Relaxed structures: R-3m PtCoO2(01-12) on P-3m1 Ta2C(01-11)

4 cells of PtCoO2(01-12) on 4 of Ta2C(01-11), with [01-1-1] along [2-1-10]; the film is strained by +0.8% and −0.2% in the plane and −0.1% along its normal. The learned potential PET-MAD placed the film on the substrate, for up to three pairs of terminations. DFT then relaxed up to 6 Å on each side of the interface, with the rest of the substrate held and the rest of the film rigid, and the same atoms of each slab alone.

The strained slab of R-3m PtCoO2(01-12) alone (20 Co, 40 O and 20 Pt atoms), relaxed in r2SCAN+rVV10:
80
Lattice="-6.2052 0 0 0 -11.2384 0 0 0 24" pbc="T T F"
O -0.874 -9.76 6.837
O -0.874 -6.951 6.837
O -0.874 -4.141 6.837
O -0.874 -1.331 6.837
Co -5.997 -11.165 7.343
Co -5.997 -8.355 7.343
Co -5.997 -5.546 7.343
Co -5.997 -2.736 7.343
Pt -2.765 -9.76 7.38
Pt -2.765 -6.95 7.38
Pt -2.765 -4.141 7.38
Pt -2.765 -1.331 7.38
O -4.753 -9.76 7.8
O -4.753 -6.951 7.8
O -4.753 -4.141 7.8
O -4.753 -1.331 7.8
O -0.174 -11.165 9.159
O -0.174 -8.355 9.159
O -0.174 -5.546 9.159
O -0.174 -2.736 9.159
Co -5.211 -9.76 9.64
Co -5.211 -6.951 9.64
Co -5.211 -4.141 9.64
Co -5.211 -1.331 9.64
Pt -2.107 -11.165 9.683
Pt -2.107 -8.355 9.683
Pt -2.107 -5.546 9.683
Pt -2.107 -2.736 9.683
O -4.047 -11.165 10.175
O -4.047 -8.355 10.175
O -4.047 -5.546 10.175
O -4.047 -2.736 10.175
O -5.703 -9.76 11.485
O -5.703 -6.95 11.485
O -5.703 -4.141 11.485
O -5.703 -1.331 11.485
Co -4.539 -11.165 12.001
Pt -1.438 -9.76 12
Co -4.539 -8.355 12.001
Pt -1.438 -6.95 12
Co -4.539 -5.546 12.001
Pt -1.438 -4.141 12
Co -4.539 -2.736 12.001
Pt -1.438 -1.331 12
O -3.383 -9.761 12.518
O -3.383 -6.951 12.518
O -3.383 -4.142 12.518
O -3.383 -1.332 12.518
O -5.037 -11.164 13.815
O -5.037 -8.355 13.815
O -5.037 -5.545 13.815
O -5.037 -2.735 13.815
Pt -0.78 -11.163 14.301
Co -3.887 -9.76 14.347
Pt -0.78 -8.354 14.301
Co -3.887 -6.95 14.347
Pt -0.78 -5.544 14.301
Co -3.887 -4.14 14.347
Pt -0.78 -2.735 14.301
Co -3.887 -1.331 14.347
O -2.728 -11.164 14.838
O -2.728 -8.354 14.838
O -2.728 -5.545 14.838
O -2.728 -2.735 14.838
O -4.362 -9.759 16.2
O -4.362 -6.949 16.2
O -4.362 -4.14 16.2
O -4.362 -1.33 16.2
Co -3.112 -11.164 16.643
Pt -0.136 -9.754 16.601
Co -3.112 -8.354 16.643
Pt -0.136 -6.944 16.601
Co -3.112 -5.545 16.643
Pt -0.136 -4.135 16.601
Co -3.112 -2.735 16.643
Pt -0.136 -1.325 16.601
O -2.025 -9.759 17.142
O -2.025 -6.95 17.142
O -2.025 -4.14 17.142
O -2.025 -1.33 17.142
